Relaxed structures from a DFT study of the aqueous equilibrium [Au(H2O)4]³⁺ + C3H4N2 ⇌ [Au(C3H4N2)(H2O)3]³⁺ + H2O; ligand, in any protonation state: pyrazole

They can include metastable forms and fragments. Learned potentials proposed many of the starting structures.

A dissolved species (1 Au, 3 C, 10 H, 2 N and 3 O atoms, charge +3, singlet), relaxed in B3LYP-D4 in a continuum of water:
19
pbc="F F F"
Au 0.604 0.26 -1.042
C -0.649 -0.357 2.811
C -1.867 -0.627 2.188
C -1.639 -0.462 0.82
N -0.35 -0.114 0.65
N 0.243 -0.05 1.857
H -0.355 -0.361 3.859
H -2.802 -0.911 2.663
H -2.303 -0.57 -0.035
O 1.871 -1.238 -0.582
O -0.632 1.784 -1.484
O 1.639 0.645 -2.757
H 1.228 0.202 1.957
H 1.496 -2.117 -0.81
H 2.733 -1.166 -1.047
H -1.558 1.489 -1.633
H -0.658 2.469 -0.781
H 1.811 -0.161 -3.287
H 1.19 1.285 -3.348

A dissolved species (1 Au, 3 C, 10 H, 2 N and 3 O atoms, charge +3, singlet), relaxed in B3LYP-D4 in a continuum of water:
19
pbc="F F F"
Au -0.322 -0.138 1.12
C 0.294 0.149 -2.921
C 1.58 0.519 -2.528
C 1.583 0.459 -1.133
N 0.361 0.067 -0.727
N -0.416 -0.112 -1.813
H -0.163 0.047 -3.904
H 2.411 0.798 -3.17
H 2.369 0.67 -0.41
O 1.361 -1.14 1.584
O -1.962 0.885 0.569
O -0.973 -0.35 3.041
H -1.387 -0.42 -1.732
H 1.369 -2.045 1.202
H 1.473 -1.239 2.555
H -2.732 0.689 1.146
H -1.814 1.856 0.607
H -1.566 -1.125 3.146
H -1.469 0.43 3.367

A dissolved species (1 Au, 3 C, 10 H, 2 N and 3 O atoms, charge +3, singlet), relaxed in B3LYP-D4 in a continuum of water:
19
pbc="F F F"
Au 1.012 -0.246 0.668
C -2.311 1.038 -1.365
C -2.328 -0.284 -1.808
C -1.248 -0.909 -1.181
N -0.633 0.001 -0.402
N -1.275 1.179 -0.525
H -2.964 1.883 -1.581
H -3.033 -0.74 -2.497
H -0.88 -1.931 -1.237
O 2.113 0.844 -0.615
O -0.056 -1.399 1.928
O 2.696 -0.604 1.765
H 3.515 -0.311 1.316
H 1.908 1.803 -0.576
H 0.508 -1.848 2.594
H 2.68 -0.163 2.641
H -0.979 2.005 -0.001
H 2.005 0.563 -1.55
H -0.728 -0.884 2.426

A dissolved species (1 Au, 3 C, 10 H, 2 N and 3 O atoms, charge +3, singlet), relaxed in B3LYP-D4 in a continuum of water:
19
pbc="F F F"
Au -0.124 -0.857 0.877
C 0.344 2.332 -1.67
C 0.052 1.368 -2.635
C -0.108 0.169 -1.938
N 0.091 0.414 -0.629
N 0.353 1.727 -0.473
H 0.553 3.397 -1.75
H -0.032 1.513 -3.708
H -0.347 -0.834 -2.286
O 1.263 -2.024 -0.005
O -1.555 0.25 1.757
O -0.343 -2.244 2.358
H 0.548 2.126 0.448
H 1.304 -2.922 0.39
H 2.166 -1.643 0.057
H -1.2 1.062 2.179
H -2.272 0.528 1.147
H -1.125 -2.076 2.924
H 0.433 -2.286 2.956

A dissolved species with 12 outer waters (1 Au, 3 C, 34 H, 2 N and 15 O atoms, charge +3, singlet), relaxed in B3LYP-D4 in a continuum of water:
55
pbc="F F F"
Au 0.236 -0.735 -0.729
C 1.088 0.373 -4.615
C 2.372 -0.05 -4.279
C 2.282 -0.495 -2.958
N 1.012 -0.346 -2.537
N 0.297 0.181 -3.549
H 0.679 0.793 -5.532
H 3.259 -0.039 -4.907
H 3.037 -0.908 -2.296
O 1.956 -1.624 -0.245
O -1.42 0.24 -1.279
O -0.589 -1.092 1.067
H -0.709 0.419 -3.477
H 1.837 -2.576 0.142
H 2.426 -0.996 0.464
H -2.257 -0.006 -0.72
H -1.239 1.256 -1.096
H -0.072 -1.717 1.713
H -0.734 -0.218 1.576
O -0.893 1.12 2.359
H -0.968 1.027 3.321
H -1.697 1.613 2.051
O -2.227 1.288 -4.047
H -3.005 1.16 -3.481
H -2.548 1.165 -4.955
O -0.766 3.563 -3.326
H -1.289 2.811 -3.687
H 0.11 3.473 -3.731
O 2.491 -0.994 3.885
H 3.251 -1.452 4.278
H 2.201 -0.36 4.561
O -3.545 -0.095 0.076
H -3.45 -0.755 0.781
H -3.505 0.781 0.532
O -2.916 2.373 1.082
H -2.33 2.714 0.368
H -3.445 3.122 1.395
O 1.233 2.147 0.945
H 1.61 2.959 1.318
H 0.533 1.867 1.582
O -0.913 2.66 -0.797
H -0.058 2.626 -0.309
H -0.757 3.092 -1.679
O 0.551 -2.583 2.774
H -0.105 -2.91 3.443
H 1.228 -2.053 3.26
O 2.981 0.01 1.35
H 2.831 -0.283 2.279
H 2.408 0.806 1.224
O 1.743 -3.94 0.789
H 1.133 -4.529 0.319
H 1.266 -3.652 1.608
O -1.272 -3.452 4.588
H -2.183 -3.396 4.257
H -1.161 -4.383 4.84
